Relaxed structures from a DFT study of these cases:
- a Si dangling bond (backed by three Si, a centre of the Pb family) with added Cl near the interface of SiO2 on Si(001) (model 3)
- a Si dangling bond (backed by three Si, a centre of the Pb family) near the interface of SiO2 on Si(001) (model 3)

They can include metastable forms and reference structures, such as a clean host or a free molecule. Learned potentials proposed many of the starting structures, and made any amorphous part.

A periodic cell (ClH5O69Si133), relaxed in r2SCAN:
208
Lattice="10.8886 0 0 0 10.8886 0 0.5359 0.1607 30.0152" pbc="T T T"
O 2.818 8.193 0.148
O 8.324 2.706 0.239
Si 4.407 4.106 0.624
Si 1.665 7.1 0.601
Si 3.937 9.315 0.622
Si 1.292 1.286 0.709
Si 9.146 9.1 0.739
Si 7.253 1.563 0.766
Si 9.439 3.775 0.827
Si 7.457 7.379 0.762
Si 2.826 5.41 1.841
Si 5.583 8.21 1.938
Si 2.836 0.036 1.965
Si 5.68 2.771 2.05
Si 8.329 5.52 1.962
Si 0.097 8.207 1.963
Si 8.304 10.845 2.091
Si 0.048 2.617 2.17
Si 4.232 1.388 3.325
Si 1.493 4.088 3.315
Si 4.226 6.763 3.257
Si 1.46 9.57 3.342
Si 6.987 4.166 3.393
Si 9.719 6.792 3.372
Si 6.845 9.567 3.405
Si 9.633 1.268 3.514
Si 2.857 8.155 4.631
Si 2.86 2.741 4.689
Si 0.168 5.435 4.732
Si 5.562 5.471 4.718
Si 8.284 8.169 4.687
Si 5.536 0.043 4.762
Si 8.296 2.74 4.755
Si 0.148 10.849 4.813
Si 1.505 1.38 6.088
Si 6.918 1.396 6.108
Si 4.213 4.098 6.073
Si 9.684 4.079 6.095
Si 1.524 6.818 6.063
Si 6.934 6.826 6.079
Si 4.177 9.52 6.059
Si 9.634 9.498 6.108
Si 8.301 5.445 7.426
Si 2.865 5.461 7.445
Si 0.134 8.147 7.434
Si 5.563 8.188 7.433
Si 2.84 10.887 7.436
Si 8.288 10.902 7.45
Si 0.141 2.721 7.463
Si 5.564 2.751 7.454
Si 4.198 1.375 8.781
Si 9.652 1.366 8.828
Si 1.507 4.086 8.805
Si 6.945 4.098 8.81
Si 4.223 6.824 8.82
Si 9.67 6.787 8.792
Si 1.472 9.529 8.798
Si 6.912 9.553 8.807
Si 8.29 8.155 10.117
Si 2.868 2.728 10.166
Si 8.287 2.735 10.192
Si 11.027 5.429 10.158
Si 5.596 5.458 10.174
Si 2.844 8.191 10.17
Si 5.543 10.934 10.152
Si 11.015 10.883 10.176
Si 1.513 1.358 11.52
Si 6.868 1.401 11.544
Si 4.242 4.087 11.532
Si 9.676 4.09 11.545
Si 1.504 6.783 11.513
Si 6.964 6.818 11.532
Si 9.62 9.503 11.492
Si 4.189 9.592 11.525
Si 10.969 8.106 12.826
Si 5.581 8.226 12.816
Si 8.2 10.843 12.807
Si 11.051 2.709 12.866
Si 2.907 5.453 12.883
Si 8.324 5.457 12.92
Si 5.553 2.773 12.989
Si 2.851 10.932 12.952
Si 9.581 1.309 14.066
Si 1.434 9.451 14.141
Si 1.56 4.066 14.221
Si 4.291 6.883 14.199
Si 6.964 4.157 14.337
Si 9.673 6.808 14.315
Si 6.878 9.527 14.268
Si 4.186 1.419 14.399
Si 10.881 10.77 15.394
Si 8.363 2.675 15.533
Si 2.814 8.159 15.51
Si 11.104 5.41 15.579
Si 8.287 8.204 15.636
Si 5.777 5.755 15.654
Si 5.569 10.914 15.698
Si 3.029 2.995 15.768
O 1.024 0.97 16.057
Si 10.079 3.69 16.765
Si 7.265 1.151 16.946
Si 4.228 4.633 16.874
Si 1.797 6.56 16.898
Si 4.078 9.518 16.896
Si 9.416 9.764 16.92
Si 0.779 2.06 17.231
Si 6.991 7.084 17.248
O 2.289 2.672 17.253
O 3.028 5.618 17.434
O 8.345 10.903 17.446
O 5.031 4.009 18.146
H 9.677 4.082 18.125
O 1.082 7.207 18.206
O 9.986 8.984 18.247
Cl 2.843 10.511 18.246
O 6.753 1.985 18.253
Si 5.474 8.47 18.387
O 11.107 1.262 18.526
Si 6.312 3.398 18.908
O 7.569 4.431 18.948
O 9.591 6.424 18.997
Si 10.634 7.677 18.97
Si 8.017 5.994 19.148
O 6.016 9.789 19.233
O 4.836 7.464 19.526
Si 10.878 1.252 20.122
O 5.824 3.128 20.407
O 9.296 1.179 20.508
O 11.069 8.134 20.458
O 0.644 2.611 20.666
O 7.715 6.317 20.726
Si 5.654 10.379 20.709
O 0.68 10.795 20.723
O 4.683 0.777 20.765
O 3.238 2.923 21.036
Si 4.578 7.64 21.124
Si 4.71 2.322 21.249
O 1.589 4.955 21.39
O 3.048 7.237 21.445
Si 10.946 9.452 21.389
O 7.034 10.854 21.38
O 4.913 9.179 21.518
Si 8.587 0.237 21.633
Si 1.764 3.335 21.568
O 9.363 9.706 21.647
O 5.521 6.67 22.001
Si 7.017 6.097 22.179
Si 2.332 6.066 22.3
O 6.991 4.537 22.64
O 5.209 2.504 22.782
O 0.806 9.194 22.79
O 8.741 0.955 23.065
O 1.48 2.83 23.074
O 3.467 5.24 23.107
O 1.349 6.708 23.403
O 7.733 6.949 23.357
Si 6.204 3.488 23.605
H 1.945 3.232 23.816
Si 0.68 8.074 23.945
O 10.033 7.756 24.252
Si 8.089 1.199 24.513
O 7.208 2.557 24.463
Si 3.916 5.115 24.644
O 5.337 4.359 24.661
Si 8.601 7.212 24.697
O 7.183 10.793 24.926
O 2.743 4.202 25.307
O 4.038 6.569 25.326
O 1.377 8.607 25.284
O 9.318 1.423 25.54
O 8.749 5.808 25.509
O 7.961 8.352 25.666
O 5.442 8.816 25.722
Si 6.888 9.541 25.922
H 2.839 10.594 25.859
O 0.762 2.68 26.16
Si 4.542 7.651 26.422
Si 2.153 9.433 26.436
Si 10.16 2.229 26.65
Si 2.041 3.558 26.611
O 9.364 3.606 26.99
Si 8.981 5.186 26.986
O 3.253 8.396 27.065
O 3.129 2.606 27.327
O 5.306 4.138 27.413
O 6.937 10.162 27.426
O 5.398 6.82 27.53
O 1.641 4.772 27.591
O 1.099 9.958 27.55
O 5.385 1.432 27.729
O 10.194 6.026 27.691
O 7.611 5.365 27.819
O 10.361 1.192 27.887
Si 4.58 2.805 28.006
Si 6.029 5.435 28.093
Si 6.16 0.217 28.486
Si 0.587 5.522 28.555
Si 11.03 10.764 28.574
O 9.921 9.739 29.178
O 1.384 6.723 29.286
H 7.705 7.302 29.344
O 5.1 10.184 29.296
O 7.218 0.917 29.48
O 4.425 3.099 29.594
O 10.916 4.444 29.612
H 2.347 2.387 29.729
O 5.773 5.346 29.699
O 0.966 0.328 29.887

A periodic cell (ClH5O69Si133), relaxed in r2SCAN:
208
Lattice="10.8886 0 0 0 10.8886 0 0.5359 0.1607 30.0152" pbc="T T T"
O 2.811 8.206 0.142
O 8.315 2.72 0.232
Si 4.405 4.104 0.624
Si 1.658 7.112 0.593
Si 3.933 9.326 0.615
Si 1.291 1.296 0.708
Si 9.146 9.107 0.739
Si 7.25 1.571 0.758
Si 9.43 3.788 0.821
Si 7.453 7.39 0.759
Si 2.82 5.418 1.829
Si 5.578 8.222 1.932
Si 2.837 0.049 1.961
Si 8.323 5.533 1.961
Si 0.096 8.219 1.964
Si 5.68 2.778 2.051
Si 8.301 10.857 2.082
Si 0.041 2.631 2.161
Si 4.218 6.775 3.247
Si 4.228 1.401 3.324
Si 1.485 4.104 3.306
Si 1.457 9.587 3.34
Si 6.981 4.181 3.392
Si 9.714 6.806 3.37
Si 6.839 9.584 3.396
Si 9.623 1.286 3.505
Si 2.854 8.168 4.626
Si 2.852 2.759 4.678
Si 0.164 5.451 4.728
Si 5.554 5.489 4.712
Si 8.279 8.19 4.679
Si 5.533 0.058 4.758
Si 8.291 2.759 4.753
Si 0.138 10.873 4.802
Si 1.488 1.408 6.076
Si 6.913 1.414 6.103
Si 4.2 4.117 6.063
Si 9.678 4.101 6.091
Si 1.52 6.834 6.059
Si 6.925 6.85 6.068
Si 4.174 9.536 6.054
Si 9.629 9.521 6.099
Si 5.551 2.771 7.439
Si 2.859 5.478 7.446
Si 8.296 5.477 7.413
Si 5.563 8.21 7.434
Si 11.02 8.173 7.424
Si 2.817 10.904 7.409
Si 8.287 10.924 7.445
Si 0.137 2.754 7.466
Si 4.163 1.393 8.744
Si 9.654 1.387 8.821
Si 1.493 4.124 8.824
Si 6.934 4.129 8.781
Si 4.217 6.843 8.816
Si 9.664 6.824 8.783
Si 1.468 9.551 8.793
Si 6.919 9.574 8.807
Si 5.5 0.061 10.102
Si 8.31 8.19 10.133
Si 2.852 2.735 10.158
Si 8.278 2.772 10.153
Si 5.597 5.482 10.162
Si 11.021 5.5 10.173
Si 2.837 8.21 10.166
Si 11.013 10.9 10.177
Si 6.804 1.452 11.445
Si 1.508 1.362 11.532
Si 4.222 4.112 11.499
Si 9.65 4.142 11.511
Si 6.97 6.842 11.522
Si 9.63 9.547 11.528
Si 4.193 9.598 11.512
Si 1.483 6.87 11.563
Si 8.109 10.908 12.699
Si 11.031 2.765 12.812
Si 5.598 8.242 12.814
Si 5.555 2.814 12.939
Si 2.9 5.476 12.855
Si 8.322 5.493 12.925
Si 11 8.223 12.955
Si 2.878 10.931 12.956
Si 9.418 1.471 13.916
Si 1.552 4.082 14.179
Si 4.336 6.839 14.17
Si 6.915 9.547 14.249
Si 4.251 1.411 14.335
Si 6.927 4.197 14.323
Si 9.692 6.813 14.339
Si 1.594 9.473 14.316
O 10.079 0.225 14.734
Si 8.284 2.718 15.51
Si 2.912 8.036 15.542
Si 11.093 5.361 15.593
Si 8.317 8.22 15.646
Si 3.008 2.916 15.656
Si 5.741 5.727 15.681
Si 5.591 10.895 15.689
Si 0.312 10.669 15.862
Si 10.099 3.554 16.7
Si 7.309 1.101 16.932
Si 4.177 4.54 16.865
Si 1.783 6.487 16.926
Si 4.138 9.455 16.887
O 2.218 2.288 16.981
Si 0.684 1.732 17.083
Si 9.478 9.656 17.066
Si 7.019 7.053 17.243
O 8.435 10.893 17.419
O 2.958 5.475 17.48
O 5.011 3.868 18.092
H 9.77 3.861 18.109
O 1.052 7.195 18.2
Cl 2.759 10.384 18.162
O 6.79 1.903 18.259
Si 5.517 8.435 18.407
O 9.811 8.828 18.441
O 11.14 1.262 18.577
Si 6.308 3.316 18.88
O 7.55 4.367 18.897
O 9.634 6.242 19.033
Si 10.612 7.546 19.048
Si 8.031 5.911 19.134
O 6.061 9.74 19.268
O 4.833 7.428 19.52
Si 10.887 1.175 20.156
O 5.817 3.085 20.384
O 9.297 1.083 20.516
O 11.077 7.996 20.531
O 7.704 6.256 20.702
Si 5.667 10.326 20.738
O 0.674 10.682 20.702
O 4.703 0.73 20.761
O 0.631 2.503 20.789
O 3.238 2.864 21.031
Si 4.567 7.592 21.118
Si 4.716 2.276 21.242
O 1.581 4.876 21.439
O 3.041 7.166 21.43
Si 10.947 9.357 21.409
O 7.036 10.783 21.444
O 4.888 9.133 21.52
Si 1.779 3.258 21.624
Si 8.599 0.156 21.658
O 9.366 9.618 21.673
O 5.522 6.631 21.991
Si 7.018 6.057 22.163
Si 2.337 6.007 22.314
O 6.994 4.5 22.627
O 5.22 2.467 22.773
O 0.818 9.142 22.813
O 8.784 0.891 23.077
O 1.573 2.761 23.144
O 3.494 5.2 23.112
O 7.733 6.916 23.339
O 1.377 6.661 23.431
Si 6.216 3.45 23.596
H 2.029 3.205 23.866
Si 0.685 8.018 23.965
O 10.037 7.688 24.245
O 7.235 2.523 24.438
Si 8.116 1.169 24.512
Si 3.944 5.09 24.649
O 5.355 4.314 24.663
Si 8.592 7.176 24.685
O 7.2 10.774 24.933
O 2.763 4.199 25.325
O 4.077 6.548 25.318
O 1.353 8.556 25.317
O 9.338 1.408 25.544
O 8.716 5.774 25.505
O 7.965 8.328 25.65
O 5.449 8.808 25.723
H 2.83 10.55 25.829
Si 6.9 9.522 25.923
O 0.769 2.688 26.172
Si 4.558 7.636 26.419
Si 2.153 9.401 26.438
Si 2.051 3.557 26.626
Si 10.171 2.221 26.655
O 9.361 3.59 26.995
Si 8.98 5.17 26.985
O 3.262 8.369 27.06
O 3.137 2.599 27.337
O 5.314 4.134 27.417
O 6.948 10.145 27.428
O 5.417 6.815 27.531
O 1.659 4.772 27.607
O 1.119 9.949 27.561
O 5.398 1.428 27.717
O 10.204 6.019 27.658
O 7.624 5.354 27.84
O 10.376 1.184 27.891
Si 4.592 2.799 28.006
Si 6.039 5.429 28.1
Si 6.168 0.213 28.479
Si 0.587 5.531 28.546
Si 11.044 10.757 28.578
O 9.929 9.736 29.177
O 1.371 6.741 29.279
H 7.703 7.314 29.341
O 5.099 10.189 29.288
O 7.221 0.919 29.474
O 4.439 3.088 29.596
O 10.903 4.463 29.605
H 2.341 2.397 29.723
O 5.773 5.346 29.704
O 0.974 0.326 29.892

A periodic cell (ClH5O69Si133), relaxed in HSE06:
208
Lattice="10.8886 0 0 0 10.8886 0 0.5359 0.1607 30.0152" pbc="T T T"
O 2.826 8.185 0.179
O 8.321 2.707 0.274
Si 4.415 4.113 0.637
Si 1.673 7.093 0.626
Si 3.943 9.308 0.649
Si 1.298 1.276 0.727
Si 7.254 1.561 0.788
Si 7.469 7.378 0.799
Si 9.158 9.103 0.764
Si 9.438 3.772 0.855
Si 2.839 5.412 1.865
Si 2.832 0.023 1.988
Si 8.332 5.516 1.994
Si 0.103 8.201 1.984
Si 5.589 8.207 1.963
Si 5.678 2.769 2.065
Si 8.307 10.844 2.11
Si 0.053 2.609 2.186
Si 4.23 1.384 3.338
Si 1.499 4.083 3.328
Si 4.232 6.762 3.28
Si 6.984 4.161 3.411
Si 9.724 6.79 3.392
Si 1.461 9.561 3.364
Si 6.849 9.566 3.422
Si 9.636 1.265 3.531
Si 2.86 8.15 4.647
Si 2.861 2.737 4.7
Si 0.174 5.43 4.743
Si 5.564 5.468 4.735
Si 8.286 8.167 4.698
Si 5.537 0.043 4.772
Si 8.296 2.737 4.766
Si 0.149 10.845 4.826
Si 1.506 1.378 6.096
Si 6.919 1.394 6.115
Si 4.212 4.095 6.082
Si 9.686 4.077 6.1
Si 1.527 6.813 6.072
Si 6.936 6.824 6.088
Si 4.179 9.518 6.067
Si 9.633 9.495 6.117
Si 8.303 5.442 7.428
Si 0.134 8.144 7.436
Si 5.564 8.187 7.437
Si 2.84 10.885 7.439
Si 0.14 2.719 7.466
Si 5.565 2.749 7.456
Si 2.866 5.458 7.451
Si 8.288 10.9 7.453
Si 4.198 1.374 8.779
Si 9.651 1.365 8.826
Si 1.505 4.085 8.805
Si 6.946 4.097 8.807
Si 4.223 6.823 8.82
Si 9.67 6.785 8.791
Si 1.472 9.527 8.796
Si 6.912 9.552 8.807
Si 8.289 8.154 10.11
Si 5.542 10.933 10.147
Si 2.868 2.727 10.159
Si 8.284 2.733 10.186
Si 11.027 5.43 10.153
Si 5.597 5.457 10.167
Si 2.841 8.19 10.165
Si 11.014 10.88 10.168
Si 1.512 1.356 11.507
Si 6.865 1.4 11.537
Si 4.241 4.087 11.521
Si 9.672 4.091 11.532
Si 1.502 6.784 11.507
Si 6.962 6.818 11.52
Si 9.62 9.502 11.481
Si 4.186 9.593 11.514
Si 11.049 2.708 12.843
Si 10.966 8.109 12.816
Si 5.575 8.224 12.798
Si 8.197 10.839 12.792
Si 2.908 5.454 12.869
Si 8.32 5.457 12.903
Si 2.848 10.932 12.937
Si 5.548 2.774 12.976
Si 9.581 1.311 14.04
Si 1.432 9.456 14.129
Si 1.554 4.065 14.195
Si 4.287 6.885 14.184
Si 6.871 9.523 14.247
Si 6.957 4.162 14.316
Si 9.664 6.809 14.295
Si 4.18 1.419 14.381
Si 10.87 10.773 15.373
Si 8.36 2.677 15.496
Si 11.101 5.411 15.544
Si 2.814 8.162 15.495
Si 5.772 5.757 15.636
Si 8.267 8.194 15.616
Si 3.014 2.993 15.743
Si 5.568 10.913 15.671
O 0.997 0.965 16.063
Si 10.068 3.698 16.726
Si 4.217 4.63 16.846
Si 7.263 1.155 16.911
Si 1.789 6.557 16.869
Si 4.085 9.521 16.879
Si 9.399 9.758 16.883
Si 0.763 2.072 17.219
O 2.272 2.679 17.223
Si 6.98 7.08 17.241
O 3.019 5.616 17.4
O 8.339 10.905 17.405
O 5.028 4.01 18.111
H 9.647 4.11 18.073
O 6.752 1.998 18.209
O 1.062 7.196 18.171
O 9.976 8.974 18.2
Cl 2.864 10.538 18.209
Si 5.468 8.471 18.382
O 11.1 1.31 18.534
Si 6.302 3.398 18.88
O 7.556 4.433 18.935
Si 10.623 7.678 18.938
O 9.579 6.43 18.985
Si 8.011 5.99 19.143
O 6.01 9.786 19.228
O 4.836 7.47 19.524
Si 10.873 1.273 20.128
O 5.804 3.117 20.371
O 11.066 8.154 20.415
O 9.294 1.197 20.521
O 0.638 2.621 20.692
O 7.723 6.301 20.724
Si 5.652 10.378 20.702
O 0.671 10.806 20.705
O 4.678 0.77 20.758
O 3.232 2.916 21.045
Si 4.588 7.642 21.122
Si 4.705 2.315 21.233
O 1.596 4.954 21.416
O 3.064 7.228 21.447
Si 10.938 9.459 21.358
O 7.033 10.858 21.363
O 4.917 9.181 21.514
Si 8.583 0.237 21.627
Si 1.766 3.336 21.587
O 9.356 9.707 21.613
O 5.541 6.685 21.998
Si 7.03 6.096 22.179
Si 2.341 6.073 22.312
O 6.98 4.54 22.642
O 5.22 2.498 22.758
O 0.789 9.196 22.759
O 8.734 0.921 23.072
O 1.49 2.827 23.091
O 3.47 5.253 23.127
O 1.358 6.732 23.402
O 7.757 6.935 23.359
Si 6.2 3.479 23.595
H 1.943 3.236 23.832
Si 0.68 8.095 23.932
O 10.042 7.768 24.262
O 7.208 2.549 24.442
Si 8.089 1.196 24.515
O 5.322 4.324 24.661
Si 3.919 5.108 24.658
Si 8.612 7.219 24.702
O 7.183 10.802 24.956
O 2.736 4.215 25.326
O 4.069 6.556 25.338
O 1.386 8.655 25.254
O 9.321 1.442 25.53
O 8.768 5.826 25.528
O 7.96 8.361 25.658
O 5.446 8.813 25.75
Si 6.888 9.544 25.94
H 2.856 10.608 25.896
O 0.768 2.679 26.179
Si 4.545 7.644 26.436
Si 2.155 9.44 26.436
Si 2.042 3.561 26.628
Si 10.161 2.23 26.651
O 9.37 3.611 26.993
Si 8.991 5.191 26.999
O 3.241 8.381 27.052
O 3.14 2.617 27.337
O 5.328 4.131 27.431
O 6.931 10.162 27.446
O 1.092 9.947 27.55
O 1.636 4.76 27.618
O 5.391 6.813 27.551
O 10.201 6.02 27.716
O 5.379 1.43 27.767
O 7.617 5.375 27.823
O 10.352 1.176 27.874
Si 4.586 2.811 28.024
Si 6.037 5.434 28.107
Si 6.161 0.215 28.513
Si 0.589 5.514 28.582
Si 11.032 10.761 28.575
O 9.935 9.74 29.205
O 1.394 6.705 29.318
O 5.112 10.181 29.332
H 7.721 7.291 29.383
O 7.219 0.916 29.504
O 4.417 3.121 29.605
O 10.911 4.448 29.643
O 5.787 5.343 29.713
H 2.388 2.383 29.775
O 0.978 0.346 29.87
